Relaxed surfaces of TeCa5Se4 (R-3m)

Miller indices refer to the conventional cell with roughly a = 4.2 Å, c = 52.0 Å. A slab's termination, or an adsorbate's site, needn't be the most stable one. Unless it was free, the lattice is the bulk crystal's, which may come from another functional.

A (1 0 -1 10) slab (20 Ca, 16 Se and 4 Te atoms), relaxed in r2SCAN+rVV10:
40
Lattice="4.2365 0 0 0 21.215 0 0 0 24.2298" pbc="T T F"
Te 2.118 6.372 7.294
Ca 0 8.699 7.545
Se 2.118 2.029 7.61
Se 2.118 10.802 7.556
Ca 0 4.09 7.663
Se 2.118 14.958 7.679
Se 2.118 19.1 7.658
Ca 0 12.887 7.773
Ca 0 17.028 7.808
Ca 0 21.172 7.768
Ca 2.118 6.246 10.525
Ca 2.118 10.81 10.522
Ca 2.118 2.086 10.575
Se 0 4.178 10.584
Te 0 8.518 10.589
Ca 2.118 19.13 10.625
Se 0 0.002 10.652
Se 0 12.879 10.683
Ca 2.118 14.958 10.656
Se 0 17.044 10.698
Se 2.118 2.121 13.532
Se 2.118 6.286 13.547
Ca 0 0.035 13.605
Ca 0 4.207 13.574
Te 2.118 10.647 13.641
Se 2.118 14.987 13.645
Se 2.118 19.163 13.578
Ca 0 8.356 13.708
Ca 0 12.92 13.705
Ca 0 17.079 13.655
Ca 2.118 2.137 16.422
Ca 2.118 6.278 16.456
Ca 2.118 19.208 16.462
Se 0 0.065 16.572
Se 0 4.207 16.551
Ca 2.118 15.075 16.567
Se 0 17.136 16.62
Se 0 8.363 16.674
Ca 2.118 10.466 16.685
Te 0 12.793 16.936

A (10-17) slab (40 Ca, 32 Se and 8 Te atoms), relaxed in r2SCAN+rVV10:
80
Lattice="8.4729 0 0 -2.1182 19.3338 0 0 0 28.1785" pbc="T T F"
Te 0 0.405 6.967
Ca 1.922 2.567 7.758
Ca 6.55 2.567 7.758
Se 4.236 4.392 8.043
Se 0 4.607 8.176
Ca 2.145 6.517 8.673
Ca 6.328 6.517 8.673
Se 0 8.516 8.893
Se 4.236 8.51 8.909
Ca 2.114 10.524 9.356
Ca 6.359 10.524 9.357
Se -0.002 12.555 9.528
Se 4.238 12.551 9.523
Ca 2.118 14.562 9.936
Ca 6.355 14.573 9.936
Ca 6.355 18.66 9.942
Se 0.011 16.608 10.107
Se 4.225 16.607 10.107
Ca 2.118 18.541 10.543
Te 2.149 1.573 10.632
Te 6.324 1.573 10.632
Ca 4.236 3.88 11.01
Ca 0 3.896 11.075
Se 2.126 5.926 11.498
Se 6.347 5.926 11.498
Ca -0.001 8.01 11.823
Ca 4.237 8.004 11.878
Se 2.118 10.042 12.203
Se 6.355 10.044 12.204
Ca 0.004 12.115 12.468
Ca 4.233 12.118 12.461
Se 2.118 14.171 12.801
Se 6.355 14.156 12.8
Ca -0.028 16.241 13.04
Ca 4.265 16.24 13.041
Se 6.355 18.301 13.35
Se 2.118 18.287 13.423
Ca 2.093 0.974 13.733
Ca 6.379 0.974 13.733
Te 4.237 3.24 14.077
Te 0 3.258 14.101
Ca 2.143 5.524 14.445
Ca 6.33 5.524 14.445
Se 0 7.545 14.755
Se 4.237 7.531 14.829
Ca 2.146 9.591 15.138
Ca 6.327 9.592 15.137
Se 0 11.661 15.377
Se 4.237 11.676 15.379
Ca 2.114 13.717 15.71
Ca 6.359 13.714 15.718
Se 0 15.79 15.975
Se 4.236 15.788 15.974
Ca 6.354 17.828 16.3
Ca 2.119 17.822 16.356
Se 2.11 0.572 16.681
Se 6.363 0.572 16.681
Ca 4.236 2.602 17.103
Ca 0 2.618 17.169
Te 2.087 4.925 17.546
Te 6.385 4.925 17.546
Ca 0 7.291 17.636
Se 2.107 9.224 18.072
Se 6.366 9.225 18.071
Ca 4.237 7.171 18.236
Ca 0 11.269 18.243
Ca 4.236 11.259 18.243
Se 2.12 13.277 18.651
Se 6.353 13.281 18.656
Ca 0.004 15.308 18.823
Ca 4.232 15.308 18.821
Se 2.118 17.316 19.286
Se 6.355 17.322 19.269
Ca -0.027 19.315 19.506
Ca 4.263 19.315 19.506
Se 4.237 1.891 20.003
Se 0 2.106 20.136
Ca 2.314 3.931 20.421
Ca 6.159 3.931 20.421
Te 4.237 6.094 21.211
